Relaxed structures from a DFT study of these cases:
- MoOF4 adsorbed on bare C54-TiSi2(001)
- the reaction MoOF4 → MoOF3* + F* on bare C54-TiSi2(001)
- the reaction MoOF4 → MoF4* + O* (with further changes of bonds) on bare C54-TiSi2(001)

They can include metastable forms and reference structures, such as a clean host or a free molecule. Learned potentials proposed many of the starting structures, and made any amorphous part.

A slab (F4MoOSi64Ti32), relaxed in r2SCAN+rVV10 with the first 48 atoms held:
102
Lattice="12.5473 0 0 -1.763 12.492 0 0 0 25" pbc="T T F"
Si 4.962 0.254 6
Ti 2.242 0.781 6
Si 12.07 1.307 6
Si 9.447 1.816 6
Ti 6.727 2.342 6
Si 4.008 2.869 6
Si 1.384 3.377 6
Ti 11.212 3.904 6
Si 8.493 4.43 6
Si 5.869 4.939 6
Ti 3.15 5.465 6
Si 0.43 5.992 6
Si 10.354 6.5 6
Ti 7.634 7.027 6
Si 4.915 7.553 6
Si 2.292 8.062 6
Ti -0.428 8.588 6
Si 9.4 9.115 6
Si 6.776 9.623 6
Ti 4.057 10.15 6
Si 1.338 10.676 6
Si -1.286 11.184 6
Ti 8.542 11.711 6
Si 5.822 12.238 6
Ti 0 0 8.127
Si 9.828 0.527 8.127
Si 7.204 1.035 8.127
Ti 4.485 1.562 8.127
Si 1.765 2.088 8.127
Si 11.689 2.596 8.127
Ti 8.97 3.123 8.127
Si 6.25 3.65 8.127
Si 3.627 4.158 8.127
Ti 0.907 4.684 8.127
Si 10.735 5.211 8.127
Si 8.112 5.719 8.127
Ti 5.392 6.246 8.127
Si 2.673 6.773 8.127
Si 0.049 7.281 8.127
Ti 9.877 7.808 8.127
Si 7.158 8.334 8.127
Si 4.534 8.842 8.127
Ti 1.814 9.369 8.127
Si -0.905 9.896 8.127
Si 9.019 10.404 8.127
Ti 6.299 10.93 8.127
Si 3.58 11.457 8.127
Si 0.956 11.965 8.127
Si 1.818 5.746 10.228
Ti 11.654 6.245 10.243
Ti 8.088 9.357 10.238
Ti 4.559 12.462 10.21
Si 3.594 0.458 10.264
Si 0.926 1.044 10.301
Si 8.075 2.068 10.259
Si 5.441 2.539 10.334
Ti 2.694 3.147 10.279
Si -0.03 3.679 10.323
Si 9.899 4.185 10.256
Ti 7.19 4.68 10.33
Si 4.491 5.184 10.288
Si 8.927 6.808 10.288
Si 6.304 7.303 10.258
Ti 3.602 7.826 10.338
Si 0.893 8.341 10.26
Si 10.815 8.809 10.287
Si 5.346 9.924 10.282
Si 2.736 10.452 10.282
Ti 0.007 10.921 10.307
Si 9.865 11.417 10.251
Si 7.25 11.907 10.281
Ti 10.759 1.557 10.362
Si 3.282 1.84 12.301
Si 2.117 4.597 12.282
Si 11.264 0.002 12.383
Ti 8.6 0.746 12.38
Si 5.919 1.11 12.413
Si 10.197 3.078 12.371
Si 7.623 3.166 12.378
Ti 9.361 5.507 12.403
Si 6.657 6.177 12.38
Si 4.118 6.33 12.401
Ti 1.402 7.041 12.388
Si 11.209 7.472 12.426
Si 8.515 8.138 12.434
Ti 5.78 8.612 12.404
Si 3.054 9.305 12.385
Si 0.487 9.457 12.367
Ti 10.354 10.096 12.402
Si 7.629 10.577 12.431
Si 5.031 11.222 12.397
Si -0.517 12.311 12.414
Ti 0.555 2.344 12.516
Ti 4.883 3.818 12.533
Si -0.459 5.056 12.463
Ti 2.223 11.834 12.583
O 3.797 2.707 13.747
Mo 2.369 1.066 14.35
F 0.815 2.417 14.457
F 2.049 12.091 14.525
F -0.597 12.27 15.115
F 2.851 1.608 16.111
